Relaxed structures from a DFT study of interstitial Cu at the coherent twin boundary on (111) in SiC (F-43m)

They can include metastable forms and reference structures, such as a clean host or a free molecule. Learned potentials proposed many of the starting structures, and made any amorphous part.

A guest at one site (C168CuSi168, charge +1), relaxed in r2SCAN:
337
Lattice="9.2414 -5.3355 0 0 10.671 0 0 0 35.2273" pbc="T T T"
C 3.08 0 1.79
C 7.701 -2.668 1.873
C 6.187 0.008 1.859
C 1.52 2.687 1.859
C 4.64 2.687 1.859
C 7.701 2.668 1.873
C 0 5.336 1.871
C 3.08 5.335 1.873
C 6.161 5.335 1.871
C 9.214 5.343 1.859
C 1.533 7.976 1.859
C 4.627 7.976 1.859
Si 4.705 -0.938 2.43
Si 3.08 1.877 2.43
Si 1.455 9.733 2.43
Si 9.236 -3.554 2.501
Si 7.716 -0.893 2.504
Si 6.166 1.782 2.501
Si 9.231 1.767 2.504
Si 7.686 4.443 2.504
Si 1.536 4.461 2.504
Si 4.625 4.461 2.504
Si 3.08 7.108 2.501
Si 6.171 7.103 2.504
Cu 3.08 0 3.757
C 9.217 -3.543 4.393
C 4.684 -0.926 4.424
C 7.706 -0.888 4.395
C 6.185 1.792 4.393
C 9.239 1.773 4.395
C 3.08 1.852 4.424
C 7.695 4.447 4.395
C 1.536 4.45 4.395
C 4.624 4.451 4.395
C 3.08 7.086 4.393
C 6.163 7.109 4.395
C 1.476 9.745 4.424
Si 6.192 -1.796 5.043
Si 9.24 -1.767 5.033
Si 7.712 0.884 5.033
Si 9.21 3.539 5.043
Si 3.08 3.593 5.043
Si 6.162 3.569 5.033
Si 1.53 6.218 5.033
Si 4.63 6.218 5.033
Si 7.69 6.22 5.033
Si 1.457 0.938 5.1
Si 4.704 0.937 5.1
Si 3.08 8.796 5.1
C 6.168 -1.783 6.923
C 1.533 0.893 6.946
C 4.627 0.893 6.946
C 7.701 0.888 6.916
C 0.002 3.558 6.916
C 3.08 3.565 6.923
C 6.159 3.558 6.916
C 9.234 3.553 6.923
C 1.539 6.226 6.916
C 4.622 6.226 6.916
C 7.701 6.223 6.916
C 3.08 8.885 6.946
Si 4.632 -2.674 7.57
Si 7.706 -2.671 7.562
Si 3.08 0 7.566
Si 6.172 -0.007 7.57
Si 1.541 2.681 7.57
Si 4.62 2.681 7.57
Si 7.696 2.665 7.562
Si 0 5.336 7.559
Si 3.08 5.342 7.562
Si 6.161 5.336 7.559
Si 9.23 5.329 7.57
Si 1.528 7.997 7.57
C 7.704 -2.669 9.447
C 3.08 0 9.446
C 7.698 2.666 9.447
C 0 5.336 9.444
C 3.08 5.339 9.447
C 6.161 5.336 9.444
C 4.624 -2.669 9.45
C 6.163 -0.002 9.45
C 1.541 2.671 9.45
C 4.62 2.671 9.45
C 9.239 5.334 9.45
C 1.537 8.003 9.45
Si 7.7 -4.447 10.081
Si 6.164 -1.78 10.082
Si 1.539 0.89 10.079
Si 4.622 0.89 10.079
Si 7.702 0.889 10.081
Si 0 3.558 10.081
Si 3.08 3.561 10.082
Si 6.161 3.558 10.081
Si 9.238 3.555 10.082
Si 1.539 6.224 10.081
Si 4.622 6.224 10.081
Si 3.08 8.891 10.079
C 7.701 -4.446 11.958
C 3.081 -1.778 11.957
C 6.162 -1.779 11.959
C 1.54 0.89 11.957
C 4.621 0.89 11.957
C 7.702 0.889 11.958
C 0 3.558 11.958
C 3.081 3.558 11.959
C 6.161 3.558 11.958
C 1.54 6.225 11.958
C 4.621 6.225 11.958
C -0.001 8.892 11.959
Si 6.161 -3.557 12.592
Si 1.54 -0.889 12.59
Si 4.621 -0.889 12.59
Si 7.701 -0.889 12.592
Si 0 1.779 12.59
Si 3.08 1.779 12.59
Si 6.161 1.779 12.59
Si 1.54 4.447 12.592
Si 4.621 4.447 12.592
Si 7.701 4.447 12.592
Si 0 7.114 12.592
Si 3.08 7.114 12.59
C 6.161 -3.557 14.471
C 1.54 -0.889 14.47
C 4.621 -0.889 14.47
C 7.701 -0.889 14.471
C 0 1.779 14.47
C 3.081 1.779 14.47
C 6.161 1.779 14.47
C 1.54 4.447 14.471
C 4.621 4.447 14.471
C 7.701 4.447 14.471
C 0 7.114 14.471
C 3.081 7.114 14.47
Si 4.621 -2.667 15.101
Si 7.701 -2.668 15.101
Si 0 0 15.101
Si 3.081 0 15.101
Si 6.161 0 15.101
Si 1.54 2.668 15.101
Si 4.621 2.668 15.101
Si 7.701 2.668 15.101
Si 0 5.336 15.102
Si 3.081 5.336 15.101
Si 6.161 5.336 15.102
Si 1.54 8.004 15.101
C 4.621 -2.667 16.983
C 7.701 -2.668 16.983
C 0 0 16.983
C 3.081 0 16.983
C 6.161 0 16.983
C 1.54 2.668 16.983
C 4.621 2.668 16.983
C 7.701 2.668 16.983
C 0 5.336 16.983
C 3.081 5.336 16.983
C 6.161 5.336 16.983
C 1.54 8.004 16.983
Si 7.701 -4.446 17.612
Si 3.081 -1.778 17.611
Si 6.161 -1.778 17.611
Si 1.54 0.889 17.611
Si 4.621 0.89 17.611
Si 7.701 0.889 17.612
Si 0 3.557 17.612
Si 3.081 3.557 17.611
Si 6.161 3.557 17.612
Si 1.54 6.225 17.612
Si 4.621 6.225 17.612
Si 0 8.893 17.611
C 7.701 -4.446 19.495
C 3.08 -1.778 19.495
C 6.161 -1.778 19.495
C 1.54 0.89 19.495
C 4.621 0.89 19.495
C 7.701 0.89 19.495
C 0 3.557 19.495
C 3.08 3.557 19.495
C 6.161 3.557 19.495
C 1.54 6.225 19.495
C 4.621 6.225 19.495
C 0 8.893 19.495
Si 6.161 -3.557 20.122
Si 1.54 -0.889 20.122
Si 4.621 -0.889 20.122
Si 7.701 -0.889 20.122
Si 0 1.779 20.122
Si 3.08 1.779 20.122
Si 6.161 1.779 20.122
Si 1.54 4.447 20.122
Si 4.621 4.447 20.122
Si 7.701 4.446 20.122
Si 0 7.114 20.122
Si 3.08 7.114 20.122
C 6.161 -3.557 22.007
C 1.54 -0.889 22.007
C 4.621 -0.889 22.007
C 7.701 -0.889 22.007
C 0 1.779 22.007
C 3.08 1.779 22.007
C 6.161 1.779 22.007
C 1.54 4.447 22.007
C 4.621 4.447 22.007
C 7.701 4.446 22.007
C 0 7.114 22.007
C 3.08 7.114 22.007
Si 4.621 -2.668 22.632
Si 7.701 -2.668 22.632
Si 0 0 22.632
Si 3.08 0 22.632
Si 6.161 0 22.632
Si 1.54 2.668 22.632
Si 4.621 2.668 22.632
Si 7.701 2.668 22.632
Si 0 5.336 22.632
Si 3.08 5.336 22.632
Si 6.161 5.336 22.632
Si 1.54 8.003 22.632
C 4.621 -2.668 24.519
C 7.701 -2.668 24.519
C 0 0 24.519
C 3.08 0 24.519
C 6.161 0 24.519
C 1.54 2.668 24.519
C 4.621 2.668 24.519
C 7.701 2.668 24.519
C 0 5.336 24.519
C 3.08 5.336 24.519
C 6.161 5.336 24.519
C 1.54 8.003 24.519
Si 7.701 -4.446 25.147
Si 3.08 -1.778 25.147
Si 6.161 -1.778 25.147
Si 1.54 0.889 25.147
Si 4.62 0.889 25.147
Si 7.701 0.889 25.147
Si 0 3.557 25.147
Si 3.08 3.557 25.147
Si 6.161 3.557 25.147
Si 1.54 6.225 25.147
Si 4.62 6.225 25.147
Si 0 8.893 25.147
C 7.701 -4.446 27.041
C 3.08 -1.778 27.041
C 6.16 -1.778 27.041
C 1.54 0.889 27.041
C 4.62 0.889 27.041
C 7.701 0.889 27.041
C 0 3.557 27.041
C 3.08 3.557 27.041
C 6.161 3.557 27.041
C 1.54 6.225 27.041
C 4.62 6.225 27.041
C 0 8.893 27.041
Si 4.62 -2.668 27.66
Si 7.7 -2.667 27.66
Si 0 0 27.66
Si 3.08 0 27.66
Si 6.161 0 27.66
Si 1.54 2.668 27.66
Si 4.621 2.668 27.66
Si 7.701 2.668 27.66
Si 0 5.336 27.661
Si 3.08 5.335 27.66
Si 6.161 5.336 27.661
Si 1.54 8.003 27.66
C 4.62 -2.668 29.55
C 7.7 -2.667 29.551
C 0 0 29.55
C 3.08 0 29.551
C 6.161 0 29.55
C 1.539 2.668 29.55
C 4.621 2.668 29.55
C 7.702 2.668 29.551
C 0 5.336 29.551
C 3.08 5.335 29.551
C 6.161 5.336 29.551
C 1.54 8.003 29.55
Si 6.16 -3.557 30.171
Si 9.24 -3.556 30.17
Si 1.54 -0.889 30.17
Si 4.621 -0.889 30.17
Si 7.7 -0.889 30.171
Si 3.08 1.779 30.17
Si 6.162 1.779 30.17
Si 1.54 4.446 30.171
Si 4.62 4.446 30.171
Si 7.701 4.447 30.171
Si 0 7.114 30.171
Si 3.08 7.113 30.17
C 6.159 -3.557 32.064
C 9.238 -3.556 32.062
C 1.54 -0.889 32.063
C 4.621 -0.889 32.063
C 7.7 -0.888 32.064
C 3.08 1.779 32.063
C 6.163 1.78 32.062
C 1.539 4.445 32.064
C 4.621 4.445 32.064
C 7.702 4.448 32.064
C 0.001 7.114 32.064
C 3.08 7.111 32.062
Si 7.699 -4.445 32.683
Si 6.16 -1.778 32.683
Si 9.238 -1.777 32.683
Si 1.537 0.891 32.677
Si 4.623 0.891 32.677
Si 7.703 0.891 32.683
Si 3.08 3.557 32.683
Si 6.163 3.558 32.683
Si 1.54 6.222 32.683
Si 4.62 6.222 32.683
Si 0 8.893 32.683
Si 3.08 8.889 32.677
C 7.696 -4.443 34.577
C 6.16 -1.778 34.58
C 9.236 -1.776 34.577
C 1.535 0.892 34.571
C 4.625 0.892 34.571
C 7.705 0.892 34.577
C 3.08 3.556 34.58
C 6.165 3.559 34.577
C 1.54 6.219 34.577
C 4.62 6.219 34.577
C 0 8.893 34.58
C 3.08 8.887 34.571
Si 9.233 -5.332 35.188
Si 7.699 -2.667 35.203
Si 3.08 0 35.162
Si 6.168 0.004 35.188
Si 1.533 2.672 35.188
Si 4.628 2.672 35.188
Si 7.702 2.668 35.203
Si 0 5.336 35.202
Si 3.08 5.334 35.203
Si 6.161 5.335 35.202
Si 1.539 7.995 35.188
Si 4.621 7.995 35.188

A guest at one site (C168CuSi168, charge +1), relaxed in r2SCAN:
337
Lattice="9.2414 -5.3355 0 0 10.671 0 0 0 35.2273" pbc="T T T"
C 4.62 -2.667 1.873
C 7.701 -2.668 1.873
C 0 0 1.874
C 3.081 0 1.873
C 6.161 0 1.873
C 1.541 2.668 1.873
C 4.622 2.668 1.873
C 7.702 2.668 1.873
C 0 5.335 1.873
C 3.081 5.335 1.873
C 6.161 5.336 1.873
C 1.54 8.003 1.873
Si 6.16 -3.557 2.493
Si 1.541 -0.889 2.493
Si 4.621 -0.889 2.493
Si 7.701 -0.89 2.493
Si 0 1.779 2.493
Si 3.082 1.779 2.493
Si 6.162 1.778 2.493
Si 1.541 4.446 2.493
Si 4.621 4.447 2.493
Si 7.701 4.446 2.493
Si 0 7.113 2.493
Si 3.08 7.114 2.493
C 6.159 -3.556 4.386
C 1.541 -0.889 4.387
C 4.621 -0.888 4.386
C 7.701 -0.89 4.386
C 0 1.779 4.387
C 3.083 1.78 4.386
C 6.162 1.778 4.386
C 1.541 4.445 4.386
C 4.621 4.447 4.386
C 7.701 4.446 4.387
C 0 7.111 4.386
C 3.08 7.114 4.386
Si 7.698 -4.445 5.001
Si 3.082 -1.779 5.003
Si 6.159 -1.778 5.005
Si 1.543 0.891 5.001
Si 4.623 0.89 5.005
Si 7.701 0.887 5.005
Si 0 3.558 5.003
Si 3.082 3.558 5.005
Si 6.16 3.556 5.003
Si 1.541 6.223 5.005
Si 4.619 6.226 5.005
Si 0 8.889 5.001
C 7.697 -4.444 6.896
C 3.084 -1.78 6.898
C 6.159 -1.777 6.899
C 1.545 0.892 6.896
C 4.624 0.89 6.899
C 7.701 0.886 6.899
C 0 3.56 6.898
C 3.083 3.559 6.899
C 6.158 3.555 6.898
C 1.541 6.222 6.899
C 4.618 6.226 6.899
C 0 8.887 6.896
Si 4.622 -2.669 7.528
Si 7.7 -2.659 7.515
Si 0 0 7.491
Si 3.089 -0.003 7.515
Si 6.161 0 7.529
Si 1.542 2.677 7.515
Si 4.62 2.667 7.528
Si 7.694 2.662 7.515
Si 0 5.337 7.528
Si 3.081 5.335 7.529
Si 6.153 5.332 7.515
Si 1.547 7.998 7.515
C 4.621 -2.668 9.431
C 7.694 -2.642 9.417
C 0 0 9.358
C 3.107 -0.007 9.417
C 6.161 0 9.43
C 7.682 2.649 9.417
C 1.547 2.694 9.417
C 4.621 2.668 9.431
C 0 5.335 9.431
C 3.081 5.335 9.43
C 6.135 5.328 9.417
C 1.559 7.984 9.417
Si 7.619 -4.399 9.987
Si 1.623 0.937 9.987
Si 0 8.797 9.987
Si 3.086 -1.781 10.056
Si 6.151 -1.768 10.06
Si 4.635 0.893 10.06
Si 7.697 0.875 10.06
Si 0 3.562 10.056
Si 3.091 3.568 10.06
Si 6.156 3.554 10.056
Si 1.545 6.21 10.06
Si 4.607 6.228 10.06
Cu 0 0 11.337
C 3.106 -1.793 11.947
C 6.136 3.542 11.947
C 0 3.586 11.947
C 7.634 -4.407 11.976
C 6.159 -1.773 11.951
C 1.608 0.928 11.976
C 4.627 0.888 11.951
C 7.698 0.885 11.951
C 3.083 3.562 11.951
C 1.544 6.22 11.951
C 4.615 6.224 11.951
C 0 8.815 11.976
Si 6.129 -3.539 12.6
Si 4.632 -0.884 12.589
Si 7.691 -0.883 12.589
Si 3.113 1.797 12.6
Si 6.16 1.766 12.589
Si 1.551 4.453 12.589
Si 4.61 4.452 12.589
Si 0 7.077 12.6
Si 3.082 7.102 12.589
Si 1.627 -0.939 12.655
Si 0 1.878 12.655
Si 7.615 4.396 12.655
C 6.154 -3.553 14.48
C 1.547 -0.893 14.502
C 4.621 -0.888 14.473
C 7.7 -0.891 14.473
C 0 1.786 14.502
C 3.088 1.783 14.48
C 6.163 1.778 14.473
C 1.542 4.445 14.473
C 4.621 4.448 14.473
C 7.694 4.442 14.502
C 0 7.105 14.48
C 3.079 7.113 14.473
Si 4.615 -2.665 15.114
Si 7.69 -2.662 15.122
Si 0 0 15.117
Si 3.092 0.007 15.122
Si 6.161 0 15.111
Si 1.552 2.674 15.122
Si 4.627 2.671 15.114
Si 7.702 2.654 15.122
Si 0 5.329 15.114
Si 3.081 5.335 15.111
Si 6.15 5.342 15.122
Si 1.54 7.99 15.122
C 4.618 -2.666 16.992
C 7.699 -2.667 16.996
C 0 0 16.992
C 3.083 0.002 16.996
C 6.161 0 16.99
C 1.543 2.669 16.996
C 4.624 2.669 16.992
C 7.702 2.665 16.996
C 0 5.332 16.992
C 3.081 5.335 16.99
C 6.159 5.337 16.996
C 1.54 8 16.996
Si 7.7 -4.446 17.628
Si 3.08 -1.778 17.628
Si 6.158 -1.777 17.628
Si 1.542 0.89 17.628
Si 4.623 0.891 17.628
Si 7.702 0.886 17.628
Si 0 3.556 17.628
Si 3.084 3.558 17.628
Si 6.162 3.557 17.628
Si 1.54 6.222 17.628
Si 4.618 6.226 17.628
Si 0 8.891 17.628
C 7.701 -4.446 19.506
C 3.08 -1.778 19.507
C 6.16 -1.778 19.506
C 1.54 0.889 19.506
C 4.622 0.89 19.506
C 7.702 0.888 19.506
C 0 3.556 19.506
C 3.082 3.557 19.506
C 6.162 3.557 19.507
C 1.54 6.223 19.506
C 4.62 6.225 19.506
C 0 8.892 19.506
Si 6.161 -3.557 20.138
Si 1.54 -0.889 20.139
Si 4.621 -0.889 20.139
Si 7.701 -0.89 20.139
Si 0 1.778 20.139
Si 3.081 1.779 20.138
Si 6.162 1.778 20.139
Si 1.541 4.445 20.139
Si 4.621 4.447 20.139
Si 7.702 4.446 20.139
Si 0 7.113 20.138
Si 3.08 7.114 20.139
C 6.161 -3.557 22.018
C 1.54 -0.889 22.019
C 4.621 -0.889 22.019
C 7.701 -0.89 22.019
C 0 1.778 22.019
C 3.081 1.778 22.018
C 6.161 1.778 22.019
C 1.541 4.446 22.019
C 4.621 4.446 22.019
C 7.702 4.446 22.019
C 0 7.114 22.018
C 3.08 7.114 22.019
Si 4.621 -2.668 22.649
Si 7.701 -2.668 22.649
Si 0 0 22.649
Si 3.081 0 22.649
Si 6.161 0 22.649
Si 1.541 2.667 22.649
Si 4.621 2.668 22.649
Si 7.702 2.668 22.649
Si 0 5.335 22.649
Si 3.081 5.335 22.649
Si 6.161 5.335 22.649
Si 1.54 8.003 22.649
C 4.621 -2.668 24.53
C 7.701 -2.668 24.53
C 0 0 24.53
C 3.081 0 24.53
C 6.161 0 24.53
C 1.541 2.668 24.53
C 4.621 2.668 24.53
C 7.702 2.668 24.53
C 0 5.335 24.53
C 3.081 5.335 24.53
C 6.161 5.335 24.53
C 1.54 8.003 24.53
Si 7.701 -4.446 25.163
Si 3.081 -1.779 25.163
Si 6.161 -1.779 25.163
Si 1.54 0.889 25.163
Si 4.621 0.889 25.163
Si 7.701 0.889 25.163
Si 0 3.557 25.163
Si 3.081 3.557 25.163
Si 6.161 3.557 25.163
Si 1.54 6.225 25.163
Si 4.621 6.225 25.163
Si 0 8.892 25.163
C 7.701 -4.446 27.052
C 3.081 -1.779 27.052
C 6.161 -1.779 27.052
C 1.54 0.889 27.052
C 4.621 0.889 27.052
C 7.701 0.889 27.052
C 0 3.557 27.052
C 3.081 3.557 27.052
C 6.161 3.557 27.052
C 1.54 6.225 27.052
C 4.621 6.225 27.052
C 0 8.892 27.052
Si 4.621 -2.668 27.677
Si 7.701 -2.668 27.677
Si 0 0 27.678
Si 3.081 0 27.677
Si 6.161 0 27.677
Si 1.541 2.668 27.677
Si 4.621 2.668 27.677
Si 7.701 2.668 27.677
Si 0 5.335 27.677
Si 3.081 5.335 27.677
Si 6.161 5.335 27.677
Si 1.541 8.003 27.677
C 4.621 -2.668 29.563
C 7.701 -2.668 29.562
C 0 0 29.562
C 3.081 0 29.562
C 6.161 0 29.563
C 1.54 2.668 29.563
C 4.621 2.668 29.563
C 7.701 2.668 29.563
C 0 5.335 29.563
C 3.081 5.335 29.562
C 6.161 5.335 29.563
C 1.54 8.003 29.563
Si 6.161 -3.557 30.188
Si 1.54 -0.889 30.188
Si 4.621 -0.889 30.188
Si 7.701 -0.889 30.188
Si 0 1.778 30.188
Si 3.081 1.778 30.188
Si 6.161 1.778 30.188
Si 1.541 4.446 30.188
Si 4.621 4.446 30.188
Si 7.701 4.446 30.188
Si 0 7.114 30.188
Si 3.081 7.114 30.188
C 6.161 -3.557 32.075
C 1.54 -0.889 32.075
C 4.621 -0.889 32.075
C 7.701 -0.889 32.075
C 0 1.778 32.075
C 3.081 1.778 32.075
C 6.161 1.778 32.075
C 1.54 4.446 32.075
C 4.621 4.446 32.075
C 7.701 4.446 32.075
C 0 7.114 32.075
C 3.081 7.114 32.075
Si 7.701 -4.446 32.699
Si 3.081 -1.779 32.699
Si 6.161 -1.779 32.699
Si 1.54 0.889 32.699
Si 4.621 0.889 32.699
Si 7.701 0.889 32.699
Si 0 3.557 32.699
Si 3.081 3.557 32.699
Si 6.161 3.557 32.699
Si 1.54 6.225 32.699
Si 4.621 6.225 32.699
Si 0 8.892 32.699
C 7.701 -4.446 34.588
C 3.081 -1.779 34.588
C 6.161 -1.779 34.588
C 1.54 0.889 34.588
C 4.621 0.889 34.588
C 7.701 0.889 34.588
C 0 3.557 34.588
C 3.081 3.557 34.588
C 6.161 3.557 34.588
C 1.54 6.225 34.588
C 4.621 6.225 34.588
C 0 8.892 34.588
Si 4.621 -2.668 35.209
Si 7.701 -2.668 35.209
Si 0 0 35.209
Si 3.081 0 35.209
Si 6.161 0 35.209
Si 1.541 2.668 35.209
Si 4.621 2.668 35.209
Si 7.702 2.668 35.209
Si 0 5.335 35.209
Si 3.081 5.335 35.209
Si 6.161 5.336 35.209
Si 1.54 8.003 35.209

A guest at one site (C168CuSi168, charge +1), relaxed in r2SCAN:
337
Lattice="9.2414 -5.3355 0 0 10.671 0 0 0 35.2273" pbc="T T T"
C 7.7 -2.667 1.872
C 0.002 0.001 1.869
C 3.081 -0.001 1.871
C 6.159 0.001 1.87
C 9.24 0 1.872
C 1.54 2.667 1.871
C 4.621 2.667 1.871
C 7.703 2.668 1.872
C 3.081 5.333 1.87
C 6.163 5.336 1.872
C 1.541 8.001 1.872
C 4.621 8.001 1.872
Si 6.161 -3.557 2.493
Si 4.621 -0.891 2.488
Si 7.698 -0.888 2.489
Si -0.001 1.779 2.488
Si 3.081 1.778 2.488
Si 6.162 1.779 2.488
Si 1.539 4.446 2.488
Si 4.623 4.446 2.488
Si 7.705 4.448 2.489
Si 0 7.114 2.493
Si 3.081 7.109 2.489
Si 1.541 9.78 2.488
C 6.161 -3.557 4.389
C 9.24 -3.554 4.384
C 4.619 -0.893 4.384
C 7.693 -0.885 4.382
C 3.081 1.778 4.385
C 6.164 1.781 4.384
C 1.537 4.446 4.384
C 4.625 4.446 4.384
C 7.71 4.451 4.382
C 0 7.114 4.389
C 3.081 7.104 4.382
C 1.542 9.778 4.384
Si 7.702 -4.444 5.009
Si 6.159 -1.78 5.009
Si 9.23 -1.772 4.99
Si 1.537 0.887 4.993
Si 4.625 0.887 4.993
Si 7.701 0.891 5.009
Si 3.081 3.56 4.993
Si 6.173 3.564 4.99
Si 1.539 6.222 5.009
Si 4.623 6.222 5.009
Si 0.003 8.891 5.009
Si 3.081 8.878 4.99
C 7.704 -4.441 6.905
C 6.155 -1.78 6.905
C 9.204 -1.757 6.882
C 1.53 0.882 6.891
C 4.632 0.882 6.891
C 7.699 0.895 6.905
C 3.081 3.569 6.891
C 6.199 3.578 6.882
C 1.537 6.219 6.905
C 4.625 6.219 6.905
C 3.081 8.848 6.882
C 0.007 8.891 6.905
Si 7.688 -2.667 7.539
Si 3.081 -0.078 7.474
Si 6.168 -0.004 7.534
Si 9.234 0.011 7.539
Si 1.473 2.706 7.474
Si 4.689 2.706 7.474
Si 7.715 2.669 7.539
Si 3.081 5.342 7.534
Si 6.169 5.346 7.539
Si 9.236 5.332 7.534
Si 1.535 7.99 7.539
Si 4.627 7.99 7.539
Cu 3.081 1.778 8.851
C 7.696 -2.668 9.436
C 6.189 -0.017 9.434
C 9.239 0.005 9.435
C 7.707 2.667 9.435
C 6.164 5.34 9.435
C 9.214 5.319 9.435
C 3.081 5.367 9.434
C 1.538 7.998 9.435
C 4.624 7.998 9.435
C 3.081 -0.076 9.458
C 1.475 2.705 9.458
C 4.687 2.705 9.458
Si 7.69 -4.441 10.072
Si 6.162 -1.792 10.072
Si 9.208 -1.76 10.082
Si 1.449 0.836 10.139
Si 4.713 0.836 10.139
Si 7.713 0.895 10.072
Si 6.195 3.576 10.082
Si 3.081 3.662 10.139
Si 1.53 6.231 10.072
Si 4.632 6.231 10.072
Si 0 8.879 10.072
Si 3.081 8.853 10.082
C 7.701 -4.445 11.956
C 6.16 -1.78 11.956
C 9.235 -1.775 11.962
C 1.533 0.884 11.985
C 4.629 0.884 11.985
C 7.702 0.891 11.956
C 3.081 3.566 11.985
C 6.168 3.56 11.962
C 1.539 6.224 11.956
C 4.623 6.224 11.956
C 0.002 8.891 11.956
C 3.081 8.885 11.962
Si 6.161 -3.557 12.595
Si 9.23 -3.551 12.605
Si 4.622 -0.903 12.605
Si 7.696 -0.887 12.597
Si 3.081 1.778 12.6
Si 6.173 1.785 12.605
Si 7.707 4.449 12.597
Si 1.529 4.453 12.605
Si 4.633 4.453 12.605
Si 0 7.114 12.595
Si 3.081 7.107 12.597
Si 1.54 9.768 12.605
C 6.161 -3.557 14.474
C 9.239 -3.556 14.48
C 4.621 -0.893 14.48
C 7.699 -0.888 14.476
C 3.081 1.778 14.475
C 6.164 1.78 14.48
C 1.538 4.447 14.48
C 4.624 4.447 14.48
C 7.704 4.447 14.476
C 0 7.114 14.474
C 3.081 7.111 14.476
C 1.541 9.778 14.48
Si 7.699 -2.666 15.112
Si 0.001 0 15.112
Si 3.081 -0.002 15.111
Si 6.161 0 15.112
Si 9.239 0.001 15.112
Si 1.539 2.668 15.111
Si 4.623 2.668 15.111
Si 7.704 2.669 15.112
Si 3.081 5.335 15.112
Si 6.164 5.336 15.112
Si 1.541 8 15.112
Si 4.621 8 15.112
C 7.701 -2.668 16.99
C 0.001 0 16.99
C 3.081 0 16.989
C 6.161 0 16.99
C 1.541 2.667 16.989
C 4.621 2.667 16.989
C 7.703 2.668 16.99
C -0.001 5.336 16.99
C 3.081 5.335 16.99
C 6.162 5.336 16.99
C 1.541 8.002 16.99
C 4.621 8.002 16.99
Si 7.702 -4.446 17.623
Si 3.081 -1.78 17.622
Si 6.161 -1.779 17.623
Si 1.541 0.889 17.622
Si 4.621 0.889 17.622
Si 7.701 0.889 17.623
Si 0 3.557 17.622
Si 3.081 3.556 17.622
Si 6.162 3.557 17.622
Si 1.54 6.224 17.623
Si 4.621 6.224 17.623
Si 0.001 8.892 17.623
C 7.702 -4.447 19.502
C 3.081 -1.779 19.502
C 6.161 -1.779 19.502
C 1.541 0.889 19.502
C 4.621 0.889 19.502
C 7.701 0.889 19.502
C 0 3.557 19.502
C 3.081 3.556 19.502
C 6.161 3.557 19.502
C 1.541 6.224 19.502
C 4.621 6.224 19.502
C 0.001 8.892 19.502
Si 6.161 -3.557 20.133
Si 1.541 -0.89 20.133
Si 4.621 -0.89 20.133
Si 7.702 -0.89 20.133
Si 0.001 1.778 20.133
Si 3.081 1.778 20.133
Si 6.161 1.778 20.133
Si 1.541 4.446 20.133
Si 4.621 4.446 20.133
Si 7.702 4.446 20.133
Si 0 7.114 20.133
Si 3.081 7.113 20.133
C 6.161 -3.557 22.015
C 1.541 -0.89 22.015
C 4.621 -0.89 22.015
C 7.702 -0.89 22.015
C 0.001 1.778 22.015
C 3.081 1.778 22.015
C 6.161 1.778 22.015
C 1.541 4.446 22.015
C 4.621 4.446 22.015
C 7.702 4.446 22.015
C 0 7.114 22.015
C 3.081 7.114 22.015
Si 4.621 -2.668 22.643
Si 7.702 -2.668 22.643
Si 0.001 0 22.643
Si 3.081 0 22.644
Si 6.161 0 22.643
Si 1.541 2.667 22.644
Si 4.621 2.667 22.644
Si 7.702 2.667 22.643
Si 0 5.335 22.643
Si 3.081 5.335 22.643
Si 6.161 5.335 22.643
Si 1.541 8.003 22.643
C 4.621 -2.668 24.526
C 7.702 -2.668 24.526
C 0 0 24.526
C 3.081 0 24.526
C 6.161 0 24.526
C 1.541 2.667 24.526
C 4.621 2.667 24.526
C 7.702 2.667 24.526
C 0 5.335 24.526
C 3.081 5.335 24.526
C 6.161 5.335 24.526
C 1.541 8.003 24.526
Si 7.702 -4.447 25.158
Si 3.081 -1.779 25.158
Si 6.161 -1.779 25.158
Si 1.541 0.889 25.158
Si 4.621 0.889 25.158
Si 7.702 0.889 25.158
Si 0 3.557 25.158
Si 3.081 3.557 25.158
Si 6.161 3.557 25.158
Si 1.541 6.224 25.158
Si 4.621 6.224 25.158
Si 0 8.892 25.158
C 7.702 -4.447 27.049
C 3.081 -1.779 27.049
C 6.161 -1.779 27.049
C 1.541 0.889 27.049
C 4.621 0.889 27.049
C 7.702 0.889 27.049
C 0 3.557 27.049
C 3.081 3.557 27.049
C 6.161 3.557 27.049
C 1.541 6.224 27.049
C 4.621 6.224 27.049
C 0.001 8.892 27.049
Si 4.621 -2.668 27.673
Si 7.702 -2.668 27.673
Si 0 0 27.673
Si 3.081 -0.001 27.672
Si 6.161 0 27.673
Si 1.541 2.667 27.672
Si 4.621 2.667 27.672
Si 7.702 2.667 27.673
Si 0 5.335 27.673
Si 3.081 5.335 27.673
Si 6.161 5.335 27.673
Si 1.541 8.003 27.673
C 4.621 -2.668 29.559
C 7.702 -2.668 29.559
C 0.001 0 29.559
C 3.081 -0.001 29.559
C 6.161 0 29.559
C 1.541 2.667 29.559
C 4.621 2.667 29.559
C 7.702 2.667 29.559
C 0 5.335 29.559
C 3.081 5.335 29.559
C 6.161 5.335 29.559
C 1.541 8.003 29.559
Si 6.161 -3.557 30.183
Si 1.541 -0.89 30.183
Si 4.621 -0.89 30.183
Si 7.702 -0.89 30.183
Si 0 1.778 30.183
Si 3.081 1.778 30.183
Si 6.161 1.778 30.183
Si 1.541 4.446 30.183
Si 4.621 4.446 30.183
Si 7.702 4.446 30.183
Si 0 7.114 30.183
Si 3.081 7.113 30.183
C 6.161 -3.558 32.072
C 1.541 -0.89 32.072
C 4.621 -0.89 32.072
C 7.701 -0.89 32.073
C 0 1.778 32.072
C 3.081 1.778 32.072
C 6.161 1.778 32.072
C 1.541 4.446 32.072
C 4.621 4.446 32.072
C 7.702 4.446 32.073
C 0 7.114 32.072
C 3.081 7.113 32.073
Si 7.702 -4.447 32.694
Si 3.081 -1.779 32.695
Si 6.161 -1.779 32.694
Si 1.541 0.889 32.694
Si 4.621 0.889 32.694
Si 7.702 0.889 32.694
Si 0 3.557 32.695
Si 3.081 3.556 32.694
Si 6.162 3.557 32.695
Si 1.541 6.224 32.694
Si 4.621 6.224 32.694
Si 0.001 8.892 32.694
C 7.702 -4.446 34.585
C 3.081 -1.779 34.586
C 6.161 -1.779 34.585
C 1.541 0.889 34.585
C 4.621 0.889 34.585
C 7.701 0.889 34.585
C 0 3.557 34.586
C 3.081 3.556 34.585
C 6.162 3.557 34.586
C 1.541 6.224 34.585
C 4.621 6.224 34.585
C 0.001 8.892 34.585
Si 4.621 -2.669 35.206
Si 7.701 -2.668 35.206
Si 0.001 0 35.204
Si 3.081 -0.001 35.205
Si 6.161 0 35.204
Si 1.541 2.667 35.205
Si 4.621 2.667 35.205
Si 7.702 2.668 35.206
Si 0 5.335 35.206
Si 3.081 5.334 35.204
Si 6.162 5.335 35.206
Si 1.541 8.002 35.206
